Relaxed structures from a DFT study of these cases:
- an inhibitor layer of butylamine (bound by BuNH2 → C4H10N* + ½ H2) on bare Mo(110)
- a full inhibitor layer of butylamine (bound by BuNH2 → C4H10N* + ½ H2) on bare Mo(110)

They can include metastable forms and reference structures, such as a clean host or a free molecule. Learned potentials proposed many of the starting structures, and made any amorphous part.

A slab (Mo88), relaxed in r2SCAN+rVV10 with the first 44 atoms held:
88
Lattice="12.9631 0 0 -6.1003 11.8623 0 0 0 27.5" pbc="T T F"
Mo 6.482 0 6
Mo 9.15 0.539 6
Mo 11.819 1.078 6
Mo 1.525 1.618 6
Mo 4.194 2.157 6
Mo 6.863 2.696 6
Mo 9.532 3.235 6
Mo -0.762 3.774 6
Mo 1.906 4.314 6
Mo 4.575 4.853 6
Mo 7.244 5.392 6
Mo -3.05 5.931 6
Mo -0.381 6.47 6
Mo 2.288 7.01 6
Mo 4.957 7.549 6
Mo 7.625 8.088 6
Mo -2.669 8.627 6
Mo 0 9.166 6
Mo 2.669 9.706 6
Mo 5.338 10.245 6
Mo -4.957 10.784 6
Mo -2.288 11.323 6
Mo 0 0 8.223
Mo 2.669 0.539 8.223
Mo 5.338 1.078 8.223
Mo 8.007 1.618 8.223
Mo 10.676 2.157 8.223
Mo 0.381 2.696 8.223
Mo 3.05 3.235 8.223
Mo 5.719 3.774 8.223
Mo 8.388 4.314 8.223
Mo -1.906 4.853 8.223
Mo 0.763 5.392 8.223
Mo 3.431 5.931 8.223
Mo 6.1 6.47 8.223
Mo 8.769 7.01 8.223
Mo -1.525 7.549 8.223
Mo 1.144 8.088 8.223
Mo 3.813 8.627 8.223
Mo 6.482 9.166 8.223
Mo -3.813 9.706 8.223
Mo -1.144 10.245 8.223
Mo 1.525 10.784 8.223
Mo 4.194 11.323 8.223
Mo 6.482 0 10.463
Mo 9.15 0.539 10.463
Mo 11.819 1.079 10.463
Mo 1.525 1.617 10.462
Mo 4.194 2.157 10.463
Mo 6.863 2.696 10.463
Mo 9.532 3.236 10.463
Mo -0.762 3.774 10.463
Mo 1.907 4.313 10.463
Mo 4.575 4.853 10.462
Mo 7.244 5.392 10.464
Mo -3.05 5.931 10.463
Mo -0.382 6.47 10.462
Mo 2.287 7.01 10.463
Mo 4.957 7.549 10.463
Mo 7.626 8.088 10.462
Mo -2.669 8.627 10.463
Mo 0 9.166 10.463
Mo 2.669 9.706 10.463
Mo 5.338 10.245 10.463
Mo -4.957 10.784 10.463
Mo -2.288 11.323 10.462
Mo 0 -0.001 12.596
Mo 2.668 0.539 12.595
Mo 5.338 1.079 12.596
Mo 8.006 1.618 12.596
Mo 10.676 2.157 12.595
Mo 0.382 2.697 12.596
Mo 3.051 3.236 12.596
Mo 5.72 3.775 12.596
Mo 8.388 4.314 12.596
Mo -1.906 4.854 12.596
Mo 0.761 5.391 12.596
Mo 3.431 5.931 12.596
Mo 6.099 6.47 12.596
Mo 8.77 7.01 12.596
Mo -1.526 7.548 12.596
Mo 1.145 8.089 12.596
Mo 3.813 8.627 12.596
Mo 6.483 9.167 12.596
Mo -3.812 9.705 12.597
Mo -1.144 10.244 12.596
Mo 1.525 10.783 12.596
Mo 4.194 11.323 12.596

A slab (C32H80Mo88N8), relaxed in r2SCAN+rVV10 with the first 44 atoms held:
208
Lattice="12.9631 0 0 -6.1003 11.8623 0 0 0 27.5" pbc="T T F"
Mo 6.482 0 6
Mo 9.15 0.539 6
Mo 11.819 1.078 6
Mo 1.525 1.618 6
Mo 4.194 2.157 6
Mo 6.863 2.696 6
Mo 9.532 3.235 6
Mo -0.762 3.774 6
Mo 1.906 4.314 6
Mo 4.575 4.853 6
Mo 7.244 5.392 6
Mo -3.05 5.931 6
Mo -0.381 6.47 6
Mo 2.288 7.01 6
Mo 4.957 7.549 6
Mo 7.625 8.088 6
Mo -2.669 8.627 6
Mo 0 9.166 6
Mo 2.669 9.706 6
Mo 5.338 10.245 6
Mo -4.957 10.784 6
Mo -2.288 11.323 6
Mo 0 0 8.223
Mo 2.669 0.539 8.223
Mo 5.338 1.078 8.223
Mo 8.007 1.618 8.223
Mo 10.676 2.157 8.223
Mo 0.381 2.696 8.223
Mo 3.05 3.235 8.223
Mo 5.719 3.774 8.223
Mo 8.388 4.314 8.223
Mo -1.906 4.853 8.223
Mo 0.763 5.392 8.223
Mo 3.431 5.931 8.223
Mo 6.1 6.47 8.223
Mo 8.769 7.01 8.223
Mo -1.525 7.549 8.223
Mo 1.144 8.088 8.223
Mo 3.813 8.627 8.223
Mo 6.482 9.166 8.223
Mo -3.813 9.706 8.223
Mo -1.144 10.245 8.223
Mo 1.525 10.784 8.223
Mo 4.194 11.323 8.223
Mo 9.15 0.54 10.431
Mo 4.18 2.149 10.421
Mo 1.923 4.323 10.425
Mo 7.255 5.413 10.444
Mo -0.002 9.167 10.429
Mo -4.952 10.787 10.435
Mo 6.485 0.005 10.466
Mo 11.807 1.069 10.465
Mo 1.521 1.604 10.457
Mo 6.857 2.702 10.469
Mo 9.543 3.249 10.479
Mo -0.737 3.792 10.467
Mo 4.591 4.872 10.466
Mo 9.904 5.91 10.455
Mo -0.393 6.454 10.477
Mo 2.281 7.004 10.467
Mo 4.938 7.532 10.467
Mo 7.615 8.072 10.478
Mo -2.663 8.62 10.467
Mo 2.665 9.711 10.468
Mo 5.353 10.248 10.467
Mo -2.293 11.321 10.468
Mo 10.689 2.151 12.517
Mo 0.407 2.678 12.534
Mo 5.756 3.776 12.53
Mo -1.538 7.523 12.515
Mo 6.477 9.153 12.52
Mo 1.523 10.782 12.511
Mo 2.663 0.569 12.57
Mo 3.061 3.218 12.559
Mo 8.424 4.256 12.629
Mo 3.432 5.841 12.621
Mo 8.744 7.054 12.649
Mo 3.777 8.708 12.605
Mo -0.007 0.02 12.668
Mo 5.343 1.065 12.665
Mo 7.986 1.602 12.665
Mo 0.778 5.417 12.674
Mo 1.156 8.075 12.654
Mo -3.775 9.703 12.654
Mo -1.163 10.272 12.65
Mo 4.24 11.319 12.675
Mo -1.888 4.849 12.846
Mo 6.091 6.453 12.803
N 6.672 1.161 14.378
N 9.658 4.13 14.418
N 4.588 6.15 14.407
N 7.478 6.967 14.414
N 2.451 8.462 14.353
N -2.463 9.918 14.382
N 5.548 11.579 14.406
N -0.42 5.284 14.464
H 9.698 3.128 14.634
H 6.709 0.198 14.714
H 4.483 7.063 14.849
H 2.52 7.55 14.807
H -2.38 8.98 14.776
H 5.66 10.668 14.847
H 7.525 6.093 14.93
H 7.403 9.012 14.899
H 2.397 10.474 14.945
H 11.435 1.704 15.02
H -0.302 4.4 14.955
H -0.273 7.316 14.968
H 3.56 0.012 15.134
H 4.878 4.184 15.081
H 6.823 3.039 15.291
C 7.256 8.031 15.397
C 2.308 9.47 15.405
C 11.632 0.719 15.477
H 0.795 0.913 15.477
C 4.471 5.131 15.461
C -0.434 6.347 15.477
C -2.61 10.841 15.512
C 6.587 2.005 15.576
H 9.646 5.87 15.55
C 9.45 4.806 15.699
H 3.408 4.922 15.659
H 6.219 8.005 15.764
H 1.31 9.414 15.863
H 5.558 2.005 15.967
H 8.392 4.717 16.004
H -1.418 6.418 15.962
H 4.359 9.519 16.022
H -3.609 10.737 15.96
H 1.623 6.224 16.105
H -0.56 10.779 16.146
H 10.809 0.517 16.18
C -0.005 0.791 16.222
H 8.567 1.545 16.253
H -3.736 8.097 16.267
H -1.612 4.291 16.536
C 3.379 9.328 16.479
C 0.625 6.154 16.557
C 8.192 7.935 16.596
C -1.553 10.603 16.58
C 7.543 1.513 16.651
H -0.107 2.868 16.702
H 6.229 5.446 16.689
H -5.922 11.692 16.721
H 7.326 0.453 16.838
C 10.302 4.258 16.832
C 5.136 5.503 16.781
H 3.396 8.282 16.815
H 0.552 5.128 16.945
H -1.572 9.539 16.86
H 10.067 3.198 16.989
H 4.904 6.549 17.023
H 8.151 6.91 16.982
C 0.067 1.925 17.231
H 2.223 2.109 17.223
H 0.59 8.16 17.343
H 3.063 11.269 17.33
H -5.086 9.919 17.373
H 4.445 0.65 17.566
H 4.858 3.568 17.673
C 0.496 7.135 17.717
C 7.843 8.885 17.731
C 3.169 10.239 17.679
H 7.64 3.34 17.772
C -1.746 11.452 17.829
C 1.409 1.996 17.945
C 4.662 4.615 17.924
H -2.67 6.095 17.941
H -0.747 1.833 17.961
C 7.459 2.276 17.963
H 3.573 4.703 18.01
H 6.808 8.702 18.041
C 10.127 5.029 18.135
H -0.513 7.06 18.141
H 2.221 9.978 18.164
H 5.245 10.499 18.235
H -2.771 11.32 18.195
H 6.439 2.209 18.358
H 2.544 6.968 18.422
H 1.597 1.086 18.519
H 9.088 4.947 18.479
H 9.46 1.752 18.631
H 1.454 2.841 18.637
H -3.15 8.889 18.637
H 0.27 11.233 18.593
C 4.306 10.166 18.687
C 1.525 6.89 18.813
H -0.849 4.646 18.908
C -4.191 8.723 18.927
C -0.76 11.101 18.934
C 8.435 1.761 19.013
H 4.455 9.142 19.042
C -1.89 4.558 19.232
H 6.402 4.886 19.192
H 1.416 5.888 19.237
H -0.872 10.057 19.239
H 8.189 0.738 19.305
C 5.313 4.968 19.253
H 8.702 7.714 19.34
H 10.897 3.511 19.483
H 5.077 5.996 19.541
H 1.425 7.61 19.628
H 4.114 10.796 19.557
H -4.431 9.43 19.724
H -0.9 11.726 19.818
H 8.419 2.378 19.914
H 4.975 4.311 20.057
H -2.007 5.147 20.144
